Relaxed surfaces of TaNHf4C4 (I4/m)

Miller indices refer to the conventional cell with roughly a = 7.3 Å, c = 4.6 Å. A slab's termination, or an adsorbate's site, needn't be the most stable one. Unless it was free, the lattice is the bulk crystal's, which may come from another functional.

A (001) slab (20 C, 20 Hf, 5 N and 5 Ta atoms), relaxed in r2SCAN:
50
Lattice="7.2335 0 0 0 7.2335 0 0 0 24.1817" pbc="T T F"
C 5.114 0.711 7.49
C 0.711 2.119 7.49
C 6.522 5.114 7.49
C 2.119 6.522 7.49
Hf 2.883 1.444 7.587
Hf 5.789 2.883 7.587
N 3.617 3.617 7.585
Hf 1.444 4.35 7.587
Hf 4.35 5.789 7.587
Ta 0 0 7.716
N 0 0 9.758
Hf 5.047 0.726 9.846
C 2.899 1.479 9.756
Hf 0.726 2.186 9.846
C 5.754 2.899 9.756
C 1.479 4.334 9.756
Hf 6.508 5.047 9.846
C 4.334 5.754 9.756
Hf 2.186 6.508 9.846
Ta 3.617 3.617 9.874
Ta 0 0 12.091
C 5.091 0.719 12.091
Hf 2.903 1.443 12.091
C 0.719 2.142 12.091
Hf 5.79 2.903 12.091
N 3.617 3.617 12.091
Hf 1.443 4.331 12.091
C 6.514 5.091 12.091
Hf 4.331 5.79 12.091
C 2.142 6.514 12.091
Hf 5.047 0.726 14.336
Hf 0.726 2.186 14.336
Ta 3.617 3.617 14.307
Hf 6.508 5.047 14.336
Hf 2.186 6.508 14.336
N 0 0 14.424
C 2.899 1.479 14.426
C 5.754 2.899 14.426
C 1.479 4.334 14.426
C 4.334 5.754 14.426
Ta 0 0 16.466
Hf 2.883 1.444 16.594
Hf 5.789 2.883 16.594
N 3.617 3.617 16.597
Hf 1.444 4.35 16.594
Hf 4.35 5.789 16.594
C 5.114 0.711 16.692
C 0.711 2.119 16.692
C 6.522 5.114 16.692
C 2.119 6.522 16.692

A (310) slab (20 C, 20 Hf, 5 N and 5 Ta atoms), relaxed in r2SCAN:
50
Lattice="4.5909 0 0 2.2954 11.4372 0 0 0 24.2406" pbc="T T F"
C 4.591 0.087 7.517
C 4.591 4.466 7.514
C 2.295 6.861 7.498
Hf 2.295 0.027 7.646
N 2.295 2.289 7.638
Hf 2.295 4.543 7.643
Hf 4.591 6.865 7.598
Hf 2.295 9.156 7.631
C 4.591 9.17 7.591
Ta 4.591 2.292 7.756
C 4.591 2.293 9.79
C 2.296 4.571 9.829
Hf 2.296 6.86 9.848
C 4.591 6.897 9.781
N 2.296 9.155 9.771
C 4.591 11.4 9.803
Hf 2.296 2.287 9.902
Hf 4.591 4.608 9.895
Ta 4.591 9.15 9.861
Hf 2.295 11.418 9.907
Hf 2.295 0 12.131
Hf 4.591 2.273 12.132
Ta 2.295 4.575 12.12
N 4.591 4.575 12.12
C 2.295 6.813 12.087
Hf 4.591 6.877 12.109
Hf 2.296 9.15 12.11
C 4.591 9.152 12.079
C 2.296 2.336 12.154
C 2.295 11.435 12.161
Hf 4.591 4.542 14.346
Hf 2.295 6.863 14.338
Hf 4.591 9.169 14.333
Ta 0 0 14.379
Hf 2.295 2.289 14.393
C 2.295 4.579 14.411
C 2.296 9.187 14.437
C 4.591 2.253 14.46
C 4.591 6.857 14.451
N 4.591 11.432 14.47
Ta 4.591 6.858 16.485
Hf 4.591 2.285 16.642
Hf 2.295 4.607 16.597
N 2.296 6.861 16.602
Hf 2.295 9.123 16.595
C 2.295 11.417 16.65
Hf 4.591 11.431 16.61
C 2.296 2.289 16.742
C 4.591 4.684 16.726
C 4.591 9.063 16.724
